Relaxed structures from a DFT study of one CO molecule in organosilicate glass (SiCOH) with CH2 as a quarter of its bridges (modelled as Si32C16O48H32)

They can include metastable forms, forms that only their symmetry keeps from distorting, and reference structures, such as a clean host or a free molecule. Many lattices were held, and may come from another functional. Learned potentials proposed many of the starting structures, and made any amorphous part.

A cell of the film with one added CO (17 C, 32 H, 49 O and 32 Si atoms), relaxed in r2SCAN+rVV10:
130
Lattice="11.8382 0.1619 0.2626 0.1612 11.999 0.07 0.2624 0.0721 12.0268" pbc="T T T"
C 9.451 9.121 0.262
O 8.105 4.057 0.476
H 9.885 10.007 0.747
O 4.821 1.419 0.821
H 1.395 0.938 0.885
O 8.372 6.601 0.94
O 2.403 9.818 0.983
H 7.476 11.514 1.077
H 4.134 3.853 1.386
Si 8.554 8.102 1.568
Si 5.921 9.687 1.552
H 7.305 2.477 1.736
Si 8.078 5.171 1.66
C 6.721 11.329 1.851
O 7.059 8.609 1.966
Si 5.63 0.883 2.145
H 1.11 4.847 2.141
O 6.628 5.115 2.377
C 4.098 4.056 2.464
H 10.328 4.811 2.466
H 2.485 7.363 2.479
O 4.608 9.502 2.484
Si 2.991 9.664 2.48
C 6.709 2.279 2.635
H 3.931 5.143 2.562
H 0.264 3.448 2.823
H 7.294 11.142 2.776
O 2.349 1.696 2.894
H 10.569 8.312 2.941
C 1.046 4.191 3.019
C 9.363 4.953 2.974
Si 5.838 3.86 3.133
H 1.112 8.299 3.053
C 9.529 8.032 3.161
C 2.199 8.174 3.165
C 11.272 11.468 3.247
Si 2.643 3.276 3.281
O 2.581 11.032 3.254
O 4.619 0.536 3.396
H 7.41 1.984 3.421
H 9.19 4.043 3.565
Si 3.023 0.439 3.707
O 11.109 0.413 3.81
H 9.145 8.821 3.823
Si 9.651 6.423 4.103
Si 0.634 5.165 4.526
O 11.201 6.32 4.619
O 3.018 3.29 4.878
O 1.915 6.068 4.933
Si 2.476 7.583 4.87
C 6.039 4.102 4.984
H 6.906 0.765 5.107
H 7.011 4.62 5.055
H 5.29 4.836 5.323
O 4.051 7.538 5.276
O 8.688 6.392 5.434
C 2.636 0.588 5.489
H 1.552 0.441 5.589
H 8.255 1.789 5.622
O 0.331 4.135 5.752
H 8.919 10.642 5.848
C 7.293 1.363 5.944
O 1.702 8.547 5.914
Si 3.116 2.238 6.12
O 6.513 7.644 6.143
H 3.275 11.772 6.106
Si 6.132 2.773 6.293
Si 4.979 7.965 6.518
O 4.64 2.217 6.665
Si 7.899 7.017 6.704
O 4.766 9.535 6.839
H 10.006 11.617 6.812
C 9.119 10.964 6.883
Si 0.981 3.98 7.221
O 11.18 9.041 7.239
Si 7.595 0.144 7.307
O 2.11 2.822 7.261
Si 0.925 8.921 7.27
O 8.736 8.191 7.417
O 6.735 3.425 7.663
O 1.667 5.376 7.689
O 1.328 10.445 7.674
O 6.327 11.423 7.653
O 7.574 5.903 7.831
O 4.556 7.16 7.849
Si 9.699 9.443 7.771
Si 5.064 10.545 8.076
O 3.732 11.419 8.338
O 1.315 7.862 8.444
O 11.623 3.801 8.52
Si 6.882 4.678 8.643
O 8.053 0.851 8.71
Si 2.196 11.164 8.853
Si 1.594 6.35 8.989
O 1.464 0.639 9.184
O 5.404 5.09 9.188
Si 4.585 6.476 9.309
H 3.9 2.252 9.428
O 9.829 9.639 9.39
O 5.381 9.75 9.435
O 3.039 6.276 9.754
O 7.78 4.272 9.915
Si 11.659 4.099 10.124
H 11.186 6.465 10.199
H 2.758 9.184 10.195
Si 7.686 0.706 10.275
C 2.124 10.068 10.317
C 12.105 5.89 10.39
O 5.341 7.377 10.422
O 7.616 8.77 10.39
H 1.091 9.713 10.43
O 6.09 0.728 10.5
Si 1.807 1.588 10.503
C 3.589 2.147 10.476
O 0.899 2.938 10.528
Si 6.014 8.835 10.594
O 10.218 3.76 10.737
Si 8.887 9.736 10.719
H 3.647 3.151 10.918
O 8.422 11.292 10.908
Si 8.664 3.532 11.04
O 8.352 1.938 11.088
H 0.542 5.907 11.174
Si 4.722 0.986 11.34
O 4.145 11.551 11.584
Si 2.629 10.983 11.813
H 0.347 0.267 11.962
C 1.42 0.5 11.969
H 10.572 8.558 12.019
O 5.729 9.423 12.056

A cell of the film with one added CO (17 C, 32 H, 49 O and 32 Si atoms), relaxed in r2SCAN+rVV10:
130
Lattice="11.8382 0.1619 0.2626 0.1612 11.999 0.07 0.2624 0.0721 12.0268" pbc="T T T"
C 9.442 9.126 0.269
O 8.112 4.053 0.479
O 4.819 1.421 0.819
H 9.858 10.02 0.757
H 1.369 0.924 0.881
O 8.372 6.599 0.943
O 2.388 9.81 0.981
H 7.459 11.51 1.069
H 4.132 3.846 1.38
Si 8.546 8.102 1.571
Si 5.911 9.683 1.55
H 7.306 2.47 1.738
Si 8.078 5.168 1.662
C 6.709 11.325 1.848
O 7.049 8.605 1.964
Si 5.622 0.88 2.144
H 1.116 4.858 2.138
O 6.624 5.11 2.371
C 4.095 4.05 2.457
H 10.323 4.8 2.478
H 2.482 7.357 2.481
O 4.596 9.497 2.48
Si 2.979 9.66 2.478
C 6.706 2.274 2.635
H 3.928 5.137 2.554
C 10.284 0.284 2.831
H 0.261 3.458 2.807
H 7.289 11.137 2.769
O 2.336 1.695 2.888
H 10.561 8.312 2.944
C 1.045 4.196 3.011
C 9.357 4.951 2.982
Si 5.834 3.857 3.128
H 1.104 8.286 3.057
O 10.505 1.318 3.247
C 9.521 8.033 3.165
C 2.192 8.169 3.166
O 2.57 11.03 3.246
Si 2.638 3.273 3.274
O 4.607 0.537 3.391
H 7.401 1.98 3.426
H 9.178 4.044 3.575
Si 3.01 0.436 3.7
H 9.136 8.822 3.826
Si 9.648 6.423 4.106
Si 0.631 5.163 4.521
O 11.2 6.321 4.617
O 3.014 3.286 4.871
O 1.915 6.062 4.933
Si 2.472 7.578 4.871
C 6.033 4.1 4.98
H 6.922 0.769 5.103
H 7.003 4.621 5.051
H 5.282 4.832 5.318
O 4.047 7.536 5.273
O 8.689 6.392 5.44
C 2.627 0.584 5.483
H 1.543 0.439 5.587
H 8.26 1.801 5.632
O 0.327 4.13 5.745
C 7.298 1.368 5.945
O 1.698 8.537 5.918
H 8.924 10.645 5.852
Si 3.112 2.234 6.113
O 6.507 7.633 6.147
H 3.267 11.768 6.098
Si 6.128 2.772 6.289
Si 4.974 7.962 6.517
O 4.637 2.209 6.655
Si 7.895 7.014 6.709
O 4.768 9.533 6.835
H 10.008 11.617 6.825
C 9.119 10.965 6.888
Si 0.977 3.976 7.214
O 11.173 9.036 7.243
Si 7.594 0.146 7.308
O 2.109 2.821 7.254
Si 0.919 8.914 7.271
O 8.726 8.194 7.422
O 6.323 11.427 7.644
O 6.725 3.425 7.661
O 1.658 5.373 7.686
O 1.324 10.438 7.672
O 7.575 5.899 7.838
O 4.542 7.162 7.849
Si 9.694 9.442 7.776
Si 5.064 10.545 8.071
O 3.729 11.415 8.333
O 1.304 7.857 8.447
O 11.619 3.792 8.511
Si 6.875 4.676 8.645
O 8.045 0.852 8.713
Si 2.194 11.158 8.849
Si 1.584 6.343 8.988
O 1.459 0.632 9.18
O 5.396 5.092 9.186
Si 4.573 6.475 9.308
H 3.889 2.254 9.432
O 9.823 9.636 9.395
O 5.387 9.752 9.43
O 3.029 6.27 9.754
O 7.765 4.263 9.92
Si 11.649 4.088 10.116
H 11.175 6.454 10.196
H 2.765 9.179 10.19
Si 7.673 0.702 10.276
C 2.127 10.061 10.312
C 12.094 5.879 10.386
O 5.328 7.379 10.42
O 7.612 8.76 10.396
H 1.096 9.699 10.423
O 6.077 0.724 10.495
Si 1.797 1.58 10.5
C 3.577 2.143 10.479
O 0.887 2.928 10.524
Si 6.009 8.833 10.592
O 10.207 3.745 10.722
Si 8.88 9.732 10.722
H 3.631 3.144 10.926
O 8.408 11.286 10.906
Si 8.655 3.525 11.041
O 8.338 1.932 11.096
H 0.529 5.893 11.171
Si 4.713 0.983 11.341
O 4.137 11.549 11.594
Si 2.621 10.975 11.812
H 0.333 0.248 11.945
C 1.405 0.488 11.962
H 10.573 8.573 12.031
O 5.72 9.422 12.053

A cell of the film with one added CO (17 C, 32 H, 49 O and 32 Si atoms), relaxed in r2SCAN+rVV10:
130
Lattice="11.8382 0.1619 0.2626 0.1612 11.999 0.07 0.2624 0.0721 12.0268" pbc="T T T"
C 9.444 9.136 0.272
O 8.115 4.064 0.48
O 4.809 1.434 0.812
H 9.852 10.035 0.757
H 1.355 0.923 0.864
O 8.372 6.611 0.945
O 2.402 9.819 0.972
H 7.445 11.519 1.049
H 4.133 3.857 1.378
Si 5.907 9.688 1.547
Si 8.546 8.113 1.572
H 7.294 2.484 1.731
Si 8.08 5.179 1.664
C 9.901 0.787 1.802
C 6.7 11.335 1.832
O 7.049 8.615 1.966
Si 5.614 0.888 2.134
O 10.211 1.837 2.103
H 1.12 4.868 2.132
O 6.624 5.117 2.371
C 4.093 4.06 2.455
H 10.321 4.806 2.482
H 2.487 7.365 2.474
O 4.598 9.504 2.483
Si 2.98 9.668 2.473
C 6.698 2.281 2.628
H 3.926 5.147 2.553
H 7.289 11.151 2.748
H 0.26 3.47 2.796
O 2.333 1.703 2.883
C 1.045 4.206 3.004
C 9.357 4.967 2.985
H 10.551 8.349 2.964
Si 5.831 3.865 3.127
H 1.107 8.288 3.052
C 9.513 8.051 3.172
C 2.195 8.175 3.159
O 2.567 11.037 3.241
Si 2.636 3.281 3.269
O 4.603 0.543 3.384
H 7.396 1.985 3.417
H 9.172 4.064 3.582
Si 3.006 0.443 3.694
H 9.106 8.828 3.834
Si 9.653 6.438 4.106
Si 0.635 5.175 4.514
O 11.21 6.34 4.606
O 3.014 3.293 4.866
O 1.922 6.068 4.926
Si 2.479 7.584 4.864
C 6.037 4.105 4.978
H 7.01 4.622 5.048
H 6.904 0.759 5.111
H 5.29 4.84 5.319
O 4.055 7.544 5.268
O 8.704 6.397 5.446
C 2.631 0.591 5.478
H 1.548 0.439 5.587
H 8.251 1.792 5.614
O 0.324 4.144 5.737
C 7.291 1.365 5.943
O 1.702 8.54 5.912
H 8.921 10.649 5.86
Si 3.111 2.242 6.108
O 6.517 7.632 6.14
H 3.276 11.777 6.092
Si 6.129 2.775 6.287
Si 4.985 7.966 6.511
O 4.635 2.222 6.655
Si 7.904 7.018 6.711
O 4.79 9.538 6.83
H 10.015 11.624 6.819
C 9.127 10.974 6.893
O 2.103 2.826 7.246
Si 0.973 3.983 7.207
O 11.176 9.036 7.24
Si 7.602 0.154 7.314
Si 0.922 8.916 7.265
O 8.728 8.201 7.426
O 6.735 3.427 7.657
O 1.658 5.377 7.68
O 1.327 10.441 7.663
O 6.337 11.43 7.666
O 7.582 5.902 7.839
O 4.551 7.165 7.842
Si 9.7 9.447 7.778
Si 5.073 10.546 8.072
O 3.736 11.415 8.321
O 1.312 7.861 8.441
O 11.614 3.8 8.504
Si 6.881 4.677 8.642
O 8.06 0.869 8.714
Si 2.201 11.159 8.837
Si 1.59 6.347 8.982
O 1.463 0.634 9.162
O 5.4 5.089 9.177
Si 4.582 6.476 9.3
H 3.901 2.25 9.41
O 9.831 9.639 9.398
O 5.379 9.748 9.431
O 3.037 6.273 9.745
O 7.768 4.264 9.92
Si 11.654 4.094 10.109
H 11.184 6.461 10.196
H 2.772 9.179 10.174
Si 7.688 0.714 10.277
C 2.139 10.063 10.301
C 12.102 5.883 10.382
O 5.342 7.373 10.413
O 7.614 8.774 10.394
H 1.107 9.706 10.419
O 6.093 0.742 10.496
Si 1.806 1.583 10.48
C 3.585 2.146 10.458
O 0.893 2.929 10.508
Si 6.01 8.833 10.591
O 10.214 3.757 10.725
Si 8.885 9.74 10.723
H 3.64 3.15 10.898
O 8.418 11.296 10.904
Si 8.662 3.535 11.043
O 8.356 1.939 11.104
H 0.541 5.894 11.167
Si 4.72 0.994 11.331
O 4.155 11.553 11.578
Si 2.639 10.978 11.797
H 0.351 0.227 11.897
C 1.418 0.487 11.938
H 10.578 8.586 12.038
O 5.714 9.413 12.054

A cell of the film with one added CO (17 C, 32 H, 49 O and 32 Si atoms), relaxed in r2SCAN+rVV10:
130
Lattice="11.8382 0.1619 0.2626 0.1612 11.999 0.07 0.2624 0.0721 12.0268" pbc="T T T"
C 9.444 9.136 0.279
O 8.121 4.067 0.489
O 4.821 1.437 0.824
H 9.866 10.031 0.759
H 1.394 0.962 0.888
O 8.374 6.613 0.955
O 2.38 9.839 0.998
H 7.457 11.526 1.069
H 4.135 3.852 1.395
Si 8.545 8.115 1.582
Si 5.91 9.699 1.558
H 7.312 2.481 1.747
Si 8.082 5.18 1.672
C 6.711 11.34 1.851
O 7.048 8.619 1.974
Si 5.625 0.895 2.148
H 1.143 4.887 2.152
O 6.628 5.121 2.38
C 4.1 4.059 2.472
H 10.326 4.814 2.49
H 2.5 7.373 2.49
O 4.596 9.518 2.488
Si 2.978 9.68 2.491
C 6.711 2.285 2.643
H 3.933 5.146 2.566
H 0.269 3.489 2.793
H 7.293 11.156 2.77
O 2.331 1.708 2.914
C 1.056 4.218 3.018
C 9.36 4.965 2.994
H 10.557 8.331 2.963
O 10.528 1.081 3.106
Si 5.841 3.867 3.139
H 1.111 8.289 3.058
C 9.517 8.049 3.179
C 2.199 8.182 3.173
Si 2.643 3.287 3.292
O 2.57 11.044 3.272
O 4.608 0.552 3.394
H 7.407 1.984 3.431
H 9.177 4.058 3.586
Si 3.015 0.45 3.722
H 9.125 8.832 3.843
C 11.133 0.884 4.047
Si 9.649 6.437 4.119
Si 0.634 5.181 4.53
O 11.204 6.339 4.623
O 3.019 3.304 4.888
O 1.917 6.08 4.944
Si 2.476 7.595 4.88
C 6.042 4.115 4.989
H 6.912 0.781 5.117
H 7.013 4.634 5.058
H 5.293 4.85 5.326
O 4.051 7.55 5.283
C 2.658 0.595 5.508
O 8.695 6.402 5.455
H 1.58 0.424 5.629
H 8.257 1.809 5.636
O 0.326 4.144 5.749
O 1.701 8.557 5.923
H 8.946 10.672 5.863
C 7.295 1.379 5.956
Si 3.121 2.252 6.131
H 3.328 11.791 6.114
O 6.511 7.644 6.154
Si 6.135 2.792 6.303
Si 4.979 7.975 6.527
O 4.642 2.244 6.683
Si 7.9 7.031 6.72
O 4.773 9.547 6.845
C 9.13 10.988 6.903
H 10.017 11.642 6.851
Si 0.974 3.989 7.22
Si 7.597 0.16 7.32
O 2.105 2.833 7.265
Si 0.925 8.932 7.279
O 11.179 9.051 7.253
O 8.729 8.216 7.423
O 6.748 3.446 7.669
O 1.656 5.387 7.69
O 1.33 10.455 7.682
O 6.329 11.436 7.66
Si 9.7 9.46 7.785
O 7.582 5.924 7.856
O 4.549 7.173 7.859
Si 5.069 10.555 8.085
O 3.735 11.425 8.353
O 11.613 3.81 8.515
O 1.315 7.873 8.452
O 8.048 0.869 8.724
Si 6.886 4.694 8.657
Si 2.197 11.175 8.862
Si 1.586 6.357 8.992
O 1.465 0.651 9.188
O 5.403 5.102 9.192
Si 4.577 6.484 9.316
H 3.902 2.266 9.433
O 9.827 9.644 9.406
O 5.39 9.756 9.44
O 3.032 6.277 9.758
O 7.775 4.283 9.933
Si 11.651 4.106 10.12
H 11.173 6.475 10.192
H 2.747 9.196 10.212
Si 7.676 0.714 10.286
C 2.116 10.084 10.329
C 12.09 5.898 10.387
O 5.33 7.384 10.432
O 7.614 8.768 10.408
H 1.081 9.732 10.438
O 6.079 0.727 10.503
Si 1.807 1.604 10.504
C 3.588 2.159 10.481
O 0.905 2.958 10.52
Si 6.011 8.839 10.603
O 10.215 3.747 10.732
Si 8.882 9.742 10.731
H 3.648 3.161 10.925
O 8.412 11.297 10.913
O 8.332 1.946 11.107
Si 8.662 3.536 11.052
H 0.522 5.915 11.173
Si 4.716 0.996 11.347
O 4.137 11.563 11.604
Si 2.616 11.001 11.825
H 0.339 0.297 11.973
C 1.414 0.523 11.974
H 10.571 8.579 12.04
O 5.719 9.431 12.062

A cell of the film with one added CO (17 C, 32 H, 49 O and 32 Si atoms), relaxed in r2SCAN+rVV10:
130
Lattice="11.8382 0.1619 0.2626 0.1612 11.999 0.07 0.2624 0.0721 12.0268" pbc="T T T"
O 8.118 4.058 0.43
H 9.874 10.015 0.7
H 1.384 0.937 0.828
O 4.82 1.425 0.767
O 8.372 6.604 0.895
O 2.393 9.818 0.928
H 7.462 11.519 1.015
H 4.135 3.856 1.335
Si 8.55 8.106 1.521
Si 5.917 9.69 1.5
Si 8.082 5.173 1.614
H 7.308 2.477 1.689
C 6.714 11.332 1.795
O 7.054 8.612 1.918
Si 5.625 0.885 2.092
H 1.112 4.854 2.086
O 6.628 5.113 2.324
C 4.097 4.057 2.413
H 10.328 4.814 2.426
H 2.498 7.362 2.429
O 4.602 9.506 2.43
Si 2.984 9.668 2.425
H 3.931 5.144 2.513
C 6.707 2.279 2.584
O 10.247 12.113 2.626
H 7.296 11.147 2.715
O 2.34 1.7 2.839
H 0.262 3.457 2.77
C 9.363 4.959 2.932
H 10.565 8.321 2.898
C 1.046 4.198 2.964
H 1.113 8.283 2.999
C 10.325 1.073 3.117
Si 5.837 3.861 3.082
C 9.525 8.04 3.115
C 2.201 8.173 3.112
Si 2.64 3.279 3.227
O 2.573 11.036 3.195
O 4.611 0.541 3.34
H 7.402 1.984 3.377
H 9.191 4.049 3.524
Si 3.014 0.441 3.65
H 9.136 8.826 3.778
Si 9.653 6.429 4.057
Si 0.635 5.17 4.472
O 11.205 6.33 4.567
O 3.017 3.291 4.824
Si 2.478 7.584 4.819
C 6.04 4.103 4.933
O 1.919 6.069 4.881
H 7.013 4.619 5.003
H 6.92 0.768 5.056
O 4.053 7.541 5.223
H 5.293 4.838 5.273
C 2.632 0.588 5.433
O 8.693 6.398 5.39
H 1.548 0.44 5.538
H 8.26 1.8 5.579
O 0.33 4.139 5.696
H 8.925 10.643 5.801
C 7.299 1.367 5.896
O 1.701 8.545 5.862
H 3.272 11.772 6.048
Si 3.115 2.238 6.065
O 6.514 7.642 6.099
Si 6.131 2.773 6.242
Si 4.979 7.967 6.469
O 4.639 2.214 6.608
Si 7.9 7.017 6.66
O 4.77 9.538 6.788
C 9.122 10.965 6.837
H 10.01 11.617 6.771
O 2.109 2.823 7.205
Si 0.981 3.982 7.165
Si 0.925 8.92 7.218
O 11.179 9.039 7.193
Si 7.599 0.147 7.259
O 8.733 8.193 7.377
O 6.73 3.423 7.616
O 1.667 5.376 7.637
O 1.33 10.444 7.619
O 6.329 11.426 7.601
Si 9.7 9.443 7.726
O 7.576 5.899 7.784
O 4.549 7.163 7.798
Si 5.066 10.548 8.024
O 3.733 11.422 8.285
O 1.316 7.862 8.393
O 11.62 3.801 8.461
Si 6.879 4.677 8.595
O 8.054 0.853 8.663
Si 2.197 11.165 8.798
Si 1.592 6.349 8.937
O 1.462 0.64 9.127
O 5.4 5.092 9.135
Si 4.581 6.478 9.258
O 9.832 9.641 9.345
H 3.9 2.251 9.373
O 5.383 9.753 9.383
O 3.036 6.276 9.704
O 7.772 4.27 9.871
Si 11.655 4.097 10.065
H 11.182 6.465 10.145
H 2.759 9.185 10.139
Si 7.683 0.706 10.227
C 12.1 5.888 10.335
O 7.616 8.77 10.34
C 2.125 10.07 10.261
O 6.086 0.726 10.446
Si 1.805 1.588 10.445
C 3.586 2.146 10.421
O 5.338 7.379 10.369
H 1.092 9.714 10.373
O 0.899 2.939 10.469
Si 6.013 8.836 10.542
O 10.215 3.75 10.673
Si 8.886 9.737 10.671
H 3.643 3.149 10.863
O 8.419 11.292 10.859
O 8.345 1.938 11.045
Si 8.662 3.531 10.991
H 0.536 5.902 11.12
Si 4.719 0.987 11.288
O 4.143 11.552 11.539
Si 2.625 10.984 11.759
H 0.342 0.263 11.899
C 1.414 0.5 11.91
H 10.571 8.564 11.974
O 5.726 9.423 12.004
C 9.71 9.197 12.243

A cell of the film with one added CO (17 C, 32 H, 49 O and 32 Si atoms), relaxed in r2SCAN+rVV10:
130
Lattice="11.8382 0.1619 0.2626 0.1612 11.999 0.07 0.2624 0.0721 12.0268" pbc="T T T"
H 0.105 0.234 0.032
C 1.181 0.457 0.029
C 9.453 9.095 0.274
O 8.043 4.042 0.513
H 9.907 9.972 0.758
O 4.813 1.413 0.894
H 1.429 0.96 0.972
O 8.34 6.587 0.969
O 2.415 9.836 1.058
H 7.45 11.531 1.117
H 4.127 3.853 1.469
Si 8.554 8.088 1.59
Si 5.928 9.687 1.61
Si 8.057 5.158 1.698
H 7.291 2.477 1.798
C 6.715 11.333 1.907
O 7.076 8.616 2.018
Si 5.622 0.881 2.219
H 1.104 4.853 2.22
C 4.094 4.057 2.547
H 10.33 4.819 2.465
O 6.627 5.109 2.455
O 4.62 9.495 2.549
H 3.932 5.145 2.645
H 2.502 7.363 2.557
Si 3.003 9.669 2.554
C 6.705 2.276 2.702
H 7.311 11.145 2.817
H 0.257 3.454 2.897
H 10.61 8.218 2.903
O 2.348 1.702 2.972
C 9.369 4.943 2.986
C 1.039 4.196 3.097
H 1.125 8.298 3.125
Si 5.835 3.854 3.211
C 9.561 8.007 3.16
C 2.212 8.178 3.237
O 2.596 11.03 3.336
Si 2.636 3.281 3.362
O 4.617 0.542 3.477
H 7.412 1.981 3.482
H 9.213 4.026 3.571
Si 3.018 0.443 3.787
H 9.245 8.829 3.816
Si 9.64 6.408 4.122
Si 0.618 5.173 4.6
O 11.175 6.309 4.68
Si 2.481 7.589 4.946
O 2.997 3.301 4.962
O 1.889 6.088 5.009
H 6.879 0.753 5.136
C 6.035 4.082 5.064
H 7.015 4.583 5.139
O 4.059 7.507 5.343
H 5.296 4.825 5.406
O 8.643 6.384 5.427
H 1.517 0.453 5.639
C 2.604 0.596 5.563
H 8.228 1.758 5.687
O 0.316 4.157 5.838
H 8.482 10.342 5.944
C 7.261 1.329 5.99
O 1.731 8.57 5.993
Si 3.085 2.242 6.199
O 6.537 7.707 6.213
H 3.229 11.78 6.192
Si 6.107 2.739 6.362
H 9.795 11.384 6.439
Si 4.985 7.955 6.582
O 4.61 2.202 6.736
Si 7.895 6.984 6.733
C 8.945 10.808 6.831
O 4.707 9.512 6.912
O 2.086 2.837 7.344
Si 0.976 4.015 7.303
Si 0.921 8.947 7.33
O 11.182 9.079 7.263
O 10.983 1.142 7.422
Si 7.703 12.083 7.401
O 8.809 8.059 7.506
O 6.71 3.36 7.75
O 6.262 11.409 7.704
O 1.677 5.405 7.762
O 7.519 5.841 7.809
Si 9.678 9.396 7.792
O 1.304 10.469 7.759
O 4.602 7.121 7.906
Si 5.018 10.522 8.143
O 3.706 11.414 8.411
C 10.792 1.156 8.545
O 1.299 7.887 8.509
O 11.619 3.872 8.617
O 8.026 0.779 8.729
Si 6.871 4.644 8.687
Si 2.179 11.173 8.941
Si 1.602 6.381 9.06
O 1.489 0.662 9.274
O 5.407 5.061 9.27
Si 4.605 6.46 9.376
O 9.812 9.656 9.402
H 3.912 2.267 9.497
O 5.339 9.727 9.5
O 3.053 6.305 9.815
O 7.825 4.289 9.933
Si 11.675 4.142 10.227
Si 7.698 0.697 10.308
H 11.209 6.503 10.307
H 2.721 9.19 10.283
O 7.607 8.789 10.413
C 2.099 10.083 10.406
C 3.61 2.166 10.549
C 12.131 5.929 10.486
O 5.367 7.356 10.489
H 1.062 9.742 10.53
O 6.108 0.736 10.572
Si 1.827 1.616 10.59
O 0.919 2.967 10.601
Si 6.009 8.828 10.65
Si 8.887 9.74 10.743
O 10.237 3.813 10.854
H 3.684 3.167 10.991
O 8.438 11.295 10.967
O 8.385 1.946 11.075
Si 8.674 3.543 11.08
H 0.589 5.955 11.263
Si 4.735 0.991 11.405
O 4.153 11.554 11.629
Si 2.635 11.002 11.889
H 10.56 8.516 12.021
O 5.735 9.416 12.115

A cell of the film with one added CO (17 C, 32 H, 49 O and 32 Si atoms), relaxed in r2SCAN+rVV10:
130
Lattice="12.4767 0.0585 -0.1955 0.0595 11.8126 0.023 -0.1961 0.0232 11.8297" pbc="T T T"
Si 1.956 10.9 0.061
H 2.293 3.842 0.16
C 2.332 2.779 0.425
C 10.302 0.241 0.511
H 7.662 8.536 0.491
H 1.288 2.474 0.593
O 0.492 11.213 0.619
Si 6.715 6.275 0.681
H 9.41 11.547 0.745
H 10.157 1.293 0.791
H 8.9 7.354 0.902
H 7.438 3.924 0.959
H 2.469 5.898 1.015
O 5.184 6.755 1.103
C 7.872 7.67 1.135
O 2.957 10.723 1.318
O 5.35 11.787 1.265
Si 11.755 11.299 1.493
C 7.168 4.736 1.645
O 4.739 3.265 1.91
O 11.419 9.746 1.922
Si 3.224 2.687 2.047
H 11.954 5.102 1.999
C 2.52 6.259 2.05
H 1.953 7.2 2.076
Si 4.036 11.547 2.193
H 8.047 4.936 2.273
Si 4.288 6.642 2.47
O 3.323 1.153 2.605
Si 5.818 4.163 2.748
Si 7.86 8.263 2.89
C 12.231 0.462 2.96
H 0.827 0.613 3.041
H 11.728 1.438 2.952
C 12.344 4.984 3.019
O 2.371 3.567 3.113
O 9.264 8.992 3.235
O 6.646 9.314 3.164
H 12.121 3.949 3.322
Si 1.74 5.08 3.254
O 4.985 5.442 3.349
O 4.345 8.016 3.338
Si 10.872 9.084 3.303
O 11.544 7.632 3.53
O 4.422 10.675 3.482
Si 5.18 9.294 3.86
O 6.445 3.292 3.957
O 7.647 7.058 3.974
H 9.054 1.988 4.092
Si 11.461 6.131 4.187
O 9.866 5.748 4.339
O 11.278 10.06 4.518
H 9.788 3.481 4.653
O 2.16 5.652 4.719
Si 12.029 11.505 4.657
C 9.125 2.666 4.96
Si 8.546 6.32 5.116
Si 7.414 3.341 5.266
O 10.997 0.663 5.494
O 5.268 9.251 5.48
H 1.547 10.191 5.508
H 1.792 0.119 5.623
C 1.104 11.147 5.816
C 7.517 5.044 5.944
C 12.191 6.023 5.897
H 6.503 5.459 6.019
Si 9.876 1.546 6.234
Si 1.521 5.539 6.214
O 9.059 7.361 6.266
O 6.241 11.574 6.295
O 6.666 2.367 6.351
H 1.401 3.056 6.397
H 12.019 6.996 6.377
H 11.584 5.301 6.462
H 3.01 3.716 6.654
Si 6.046 10.012 6.672
O 8.634 0.622 6.754
C 1.948 3.858 6.912
O 7.507 9.353 6.87
Si 7.052 0.936 6.967
H 7.904 4.955 6.97
O 2.267 6.658 7.135
H 5.008 6.943 7.262
O 10.611 2.227 7.536
Si 8.459 8.216 7.51
O 11.648 10.485 7.593
Si 0.64 11.137 7.587
O 0.453 0.88 8.035
H 5.066 5.331 7.957
O 5.211 9.893 8.066
C 4.879 6.387 8.206
O 9.693 8.85 8.323
Si 11.874 1.953 8.534
O 7.583 7.277 8.506
O 1.679 10.314 8.529
O 6.728 0.986 8.558
Si 3.069 6.605 8.563
H -0.075 7.478 8.607
Si 1.733 3.701 8.742
Si 11.078 9.537 8.793
O 0.148 3.309 9.016
C 10.144 5.39 8.98
O 2.83 8.054 9.264
O 2.625 2.493 9.399
Si 6.213 6.954 9.372
C -0.089 8.239 9.398
Si 1.582 9.042 9.544
C 2.24 5.285 9.599
Si 5.737 9.861 9.607
O 7.275 10.439 9.625
O 9.023 0.593 9.742
Si 7.483 0.227 9.77
O 11.436 1.312 9.964
H 1.343 5.767 10.018
O 10.349 5.469 10.096
H 12.152 7.79 10.146
O 5.758 8.344 10.122
O 10.836 10.489 10.096
Si 10.391 0.192 10.522
H 2.888 5.049 10.453
H 7.573 5.323 10.572
O 4.903 10.822 10.617
H 5.883 4.898 10.654
C 6.573 5.754 10.721
O 2.119 0.337 10.904
Si 2.803 1.806 10.851
O 4.4 1.587 11.067
O 1.758 9.55 11.07
O 6.827 0.664 11.192
Si 5.276 0.31 11.499
